Relaxed structures: P21/m ZrSe3(001) on Cmc21 Si2N2O(100)

4 cells of ZrSe3(001) on 3 of Si2N2O(100), with [100] along [010]; the film is strained by +1.3% and −3.3% in the plane and +1.3% along its normal. The learned potential PET-MAD placed the film on the substrate, for up to three pairs of terminations. DFT then relaxed up to 6 Å on each side of the interface, with the rest of the substrate held and the rest of the film rigid, and the same atoms of each slab alone.

The interface (60 N, 30 O, 72 Se, 60 Si and 24 Zr atoms), relaxed in r2SCAN+rVV10:
246
Lattice="0 5.4893 0 -14.5465 0 0 0 0 64" pbc="T T F"
O -14.207 1.614 7.447
O -9.358 1.614 7.447
O -4.509 1.614 7.447
Si -14.489 1.877 8.915
Si -9.64 1.877 8.915
Si -4.791 1.877 8.915
N -11.33 2.065 9.487
N -6.482 2.065 9.487
N -1.633 2.065 9.487
N -13.787 3.452 9.512
Si -12.147 3.494 9.474
N -8.938 3.452 9.512
Si -7.298 3.494 9.474
N -4.09 3.452 9.512
Si -2.449 3.494 9.474
N -11.344 4.841 10.005
N -6.495 4.841 10.005
N -1.646 4.841 10.005
N -13.801 0.736 10.103
N -8.952 0.736 10.103
N -4.103 0.736 10.103
Si -12.135 0.851 10.406
Si -7.286 0.851 10.406
Si -2.437 0.851 10.406
Si -14.516 4.72 10.414
Si -9.667 4.72 10.414
Si -4.818 4.72 10.414
O -11.84 1.145 11.979
O -6.991 1.145 11.979
O -2.143 1.145 11.979
O -14.323 4.321 11.979
O -9.474 4.321 11.979
O -4.625 4.321 11.979
Si -12.123 0.83 13.548
Si -7.274 0.83 13.548
Si -2.425 0.83 13.548
Si -9.699 4.659 13.548
Si -4.85 4.659 13.548
Si -0.001 4.659 13.548
N -13.797 0.682 13.91
N -8.948 0.682 13.91
N -4.1 0.682 13.91
N -11.373 4.807 13.91
N -6.524 4.807 13.91
N -1.675 4.807 13.91
N -11.373 2.062 14.487
N -6.524 2.062 14.487
N -1.675 2.062 14.487
N -13.797 3.427 14.487
N -8.948 3.427 14.487
N -4.1 3.427 14.487
Si -9.699 1.915 14.849
Si -4.85 1.915 14.849
Si -0.001 1.915 14.849
Si -12.123 3.575 14.849
Si -7.274 3.575 14.849
Si -2.425 3.575 14.849
O -14.292 1.574 16.417
O -9.443 1.574 16.417
O -4.594 1.574 16.417
O -11.867 3.915 16.417
O -7.019 3.915 16.417
O -2.17 3.915 16.417
Si -9.699 1.915 17.985
Si -4.85 1.915 17.985
Si -0.001 1.915 17.985
Si -12.123 3.575 17.985
Si -7.274 3.575 17.985
Si -2.425 3.575 17.985
N -11.373 2.062 18.347
N -6.524 2.062 18.347
N -1.675 2.062 18.347
N -13.797 3.427 18.347
N -8.948 3.427 18.347
N -4.1 3.427 18.347
N -13.797 0.682 18.924
N -8.948 0.682 18.924
N -4.1 0.682 18.924
N -11.373 4.807 18.924
N -6.524 4.807 18.924
N -1.675 4.807 18.924
Si -12.123 0.83 19.287
Si -7.274 0.83 19.287
Si -2.425 0.83 19.287
Si -9.699 4.659 19.287
Si -4.85 4.659 19.287
Si -0.001 4.659 19.287
O -11.867 1.171 20.854
O -7.019 1.171 20.854
O -2.17 1.171 20.854
O -14.292 4.319 20.854
O -9.443 4.319 20.854
O -4.594 4.319 20.854
Si -12.123 0.83 22.422
Si -7.274 0.83 22.422
Si -2.425 0.83 22.422
Si -9.699 4.659 22.422
Si -4.85 4.659 22.422
Si -0.001 4.659 22.422
N -13.797 0.682 22.785
N -8.948 0.682 22.785
N -4.1 0.682 22.785
N -11.373 4.807 22.785
N -6.524 4.807 22.785
N -1.675 4.807 22.785
N -11.373 2.062 23.361
N -6.524 2.062 23.361
N -1.675 2.062 23.361
N -13.797 3.427 23.361
N -8.948 3.427 23.361
N -4.1 3.427 23.361
Si -9.699 1.915 23.724
Si -4.85 1.915 23.724
Si -0.001 1.915 23.724
Si -12.123 3.575 23.724
Si -7.274 3.575 23.724
Si -2.425 3.575 23.724
O -14.209 1.595 25.279
O -9.35 1.633 25.282
O -4.554 1.614 25.324
O -11.906 3.94 25.275
O -7.068 3.877 25.293
O -2.238 3.936 25.295
Si -12.092 3.512 26.826
Si -14.488 1.871 26.857
Si -9.669 1.882 26.854
Si -4.797 1.877 26.919
Si -7.242 3.523 26.862
Si -2.351 3.505 26.857
N -11.348 2 27.088
N -1.645 1.969 27.077
N -6.468 2.041 27.243
N -13.742 3.37 27.307
N -8.887 3.358 27.371
N -4.017 3.373 27.375
N -6.453 4.821 27.638
N -8.903 0.614 27.715
N -11.336 4.741 27.716
N -13.693 0.656 27.782
N -1.577 4.717 27.77
N -4 0.651 27.896
Si -9.708 4.663 28.115
Si -4.847 4.678 28.073
Si -11.99 0.807 28.19
Si -7.247 0.799 28.192
Si -2.25 0.78 28.198
Si -14.466 4.668 28.159
O -11.411 1.063 29.628
O -1.584 1.058 29.592
O -7.069 0.913 29.737
Se -13.796 4.774 30.504
Se -9.856 4.755 30.586
Se -5.879 4.605 30.689
Se -2.253 2.874 30.858
Se -13.13 2.607 31.138
Se -9.34 2.496 31.212
Se -5.616 2.349 31.446
Se -2.488 5.122 31.592
Zr -7.566 3.715 32.701
Zr -0.537 3.713 32.731
Zr -11.273 3.711 32.755
Zr -4.034 3.681 32.991
Se -11.341 0.905 33.616
Se -7.7 0.905 33.657
Se -0.393 0.937 33.7
Se -4.074 0.926 33.806
Se -9.476 3.643 34.727
Se -13.126 3.663 34.727
Se -2.182 3.606 34.891
Se -5.958 3.661 34.865
Zr -13.148 0.892 35.727
Zr -9.512 0.892 35.727
Zr -5.875 0.892 35.727
Zr -2.238 0.892 35.727
Se -11.33 2.049 37.422
Se -7.693 2.049 37.422
Se -4.057 2.049 37.422
Se -0.42 2.049 37.422
Se -11.33 5.18 37.37
Se -7.693 5.18 37.37
Se -4.056 5.18 37.37
Se -0.42 5.18 37.37
Se -13.149 0.595 40.713
Se -9.512 0.595 40.713
Se -5.875 0.595 40.713
Se -2.239 0.595 40.713
Se -13.148 3.726 40.661
Se -9.511 3.726 40.661
Se -5.875 3.726 40.661
Se -2.238 3.726 40.661
Zr -11.33 4.883 42.356
Zr -7.693 4.883 42.356
Zr -4.057 4.883 42.356
Zr -0.42 4.883 42.356
Se -11.329 2.143 43.298
Se -7.693 2.143 43.298
Se -4.056 2.143 43.298
Se -0.42 2.143 43.298
Se -13.148 4.882 44.37
Se -9.512 4.882 44.37
Se -5.875 4.882 44.37
Se -2.238 4.882 44.37
Zr -13.148 2.142 45.312
Zr -9.512 2.142 45.312
Zr -5.875 2.142 45.312
Zr -2.238 2.142 45.312
Se -11.33 0.941 46.954
Se -7.693 0.941 46.954
Se -4.056 0.941 46.954
Se -0.42 0.941 46.954
Se -11.33 3.299 47.007
Se -7.693 3.299 47.007
Se -4.057 3.299 47.007
Se -0.42 3.299 47.007
Se -13.148 4.976 50.246
Se -9.511 4.976 50.246
Se -5.875 4.976 50.246
Se -2.238 4.976 50.246
Se -13.149 1.845 50.297
Se -9.512 1.845 50.297
Se -5.875 1.845 50.297
Se -2.239 1.845 50.297
Zr -11.33 0.644 51.941
Zr -7.693 0.644 51.941
Zr -4.057 0.644 51.941
Zr -0.42 0.644 51.941
Se -11.33 3.391 52.892
Se -7.693 3.391 52.892
Se -4.057 3.391 52.892
Se -0.42 3.391 52.892
Se -13.147 0.644 53.947
Se -9.511 0.644 53.947
Se -5.874 0.644 53.947
Se -2.237 0.644 53.947
Zr -13.151 3.392 54.899
Zr -9.515 3.392 54.899
Zr -5.878 3.392 54.899
Zr -2.241 3.392 54.899
Se -11.337 2.215 56.559
Se -7.701 2.215 56.559
Se -4.064 2.215 56.559
Se -0.427 2.215 56.559
Se -11.328 4.559 56.576
Se -7.691 4.559 56.576
Se -4.054 4.559 56.576
Se -0.418 4.559 56.576

The strained slab of P21/m ZrSe3(001) alone (72 Se and 24 Zr atoms), relaxed in r2SCAN+rVV10:
96
Lattice="0 5.4893 0 -14.5465 0 0 0 0 40.32" pbc="T T F"
Se -13.111 2.466 7.435
Se -9.474 2.467 7.434
Se -5.838 2.463 7.439
Se -2.201 2.464 7.438
Se -13.117 4.82 7.441
Se -9.481 4.821 7.442
Se -5.844 4.817 7.437
Se -2.207 4.819 7.439
Zr -11.296 3.64 9.102
Zr -7.659 3.64 9.102
Zr -4.022 3.64 9.102
Zr -0.386 3.64 9.102
Se -11.296 0.898 10.039
Se -7.659 0.897 10.039
Se -4.022 0.897 10.039
Se -0.386 0.897 10.039
Se -13.114 3.64 11.117
Se -9.477 3.639 11.117
Se -5.84 3.64 11.117
Se -2.204 3.64 11.117
Zr -13.114 0.898 12.052
Zr -9.477 0.898 12.052
Zr -5.841 0.898 12.052
Zr -2.204 0.898 12.052
Se -11.296 2.055 13.747
Se -7.659 2.055 13.747
Se -4.022 2.055 13.747
Se -0.386 2.055 13.747
Se -11.296 5.187 13.695
Se -7.659 5.187 13.695
Se -4.022 5.187 13.695
Se -0.386 5.187 13.695
Se -13.114 0.601 17.038
Se -9.478 0.601 17.038
Se -5.841 0.601 17.038
Se -2.204 0.601 17.038
Se -13.114 3.732 16.986
Se -9.477 3.732 16.986
Se -5.84 3.732 16.986
Se -2.204 3.732 16.986
Zr -11.296 4.89 18.681
Zr -7.659 4.89 18.681
Zr -4.022 4.89 18.681
Zr -0.386 4.89 18.681
Se -11.295 2.15 19.623
Se -7.659 2.15 19.623
Se -4.022 2.15 19.623
Se -0.385 2.15 19.623
Se -13.114 4.889 20.695
Se -9.477 4.889 20.695
Se -5.841 4.889 20.695
Se -2.204 4.889 20.695
Zr -13.114 2.148 21.637
Zr -9.477 2.148 21.637
Zr -5.841 2.148 21.637
Zr -2.204 2.148 21.637
Se -11.296 0.948 23.279
Se -7.659 0.948 23.279
Se -4.022 0.948 23.279
Se -0.386 0.948 23.279
Se -11.296 3.305 23.332
Se -7.659 3.305 23.332
Se -4.022 3.305 23.332
Se -0.386 3.305 23.332
Se -13.114 1.851 26.622
Se -9.478 1.851 26.622
Se -5.841 1.851 26.622
Se -2.204 1.851 26.622
Se -13.114 4.982 26.571
Se -9.477 4.982 26.571
Se -5.84 4.982 26.571
Se -2.204 4.982 26.571
Zr -11.296 0.651 28.266
Zr -7.659 0.651 28.266
Zr -4.022 0.651 28.266
Zr -0.386 0.651 28.266
Se -11.296 3.397 29.217
Se -7.659 3.397 29.217
Se -4.023 3.397 29.217
Se -0.386 3.397 29.217
Se -13.113 0.65 30.272
Se -9.476 0.65 30.272
Se -5.84 0.65 30.272
Se -2.203 0.65 30.272
Zr -13.117 3.398 31.224
Zr -9.48 3.398 31.224
Zr -5.844 3.398 31.224
Zr -2.207 3.398 31.224
Se -11.303 2.221 32.884
Se -7.666 2.221 32.884
Se -4.03 2.221 32.884
Se -0.393 2.221 32.884
Se -11.293 4.566 32.901
Se -7.657 4.566 32.901
Se -4.02 4.566 32.901
Se -0.383 4.566 32.901
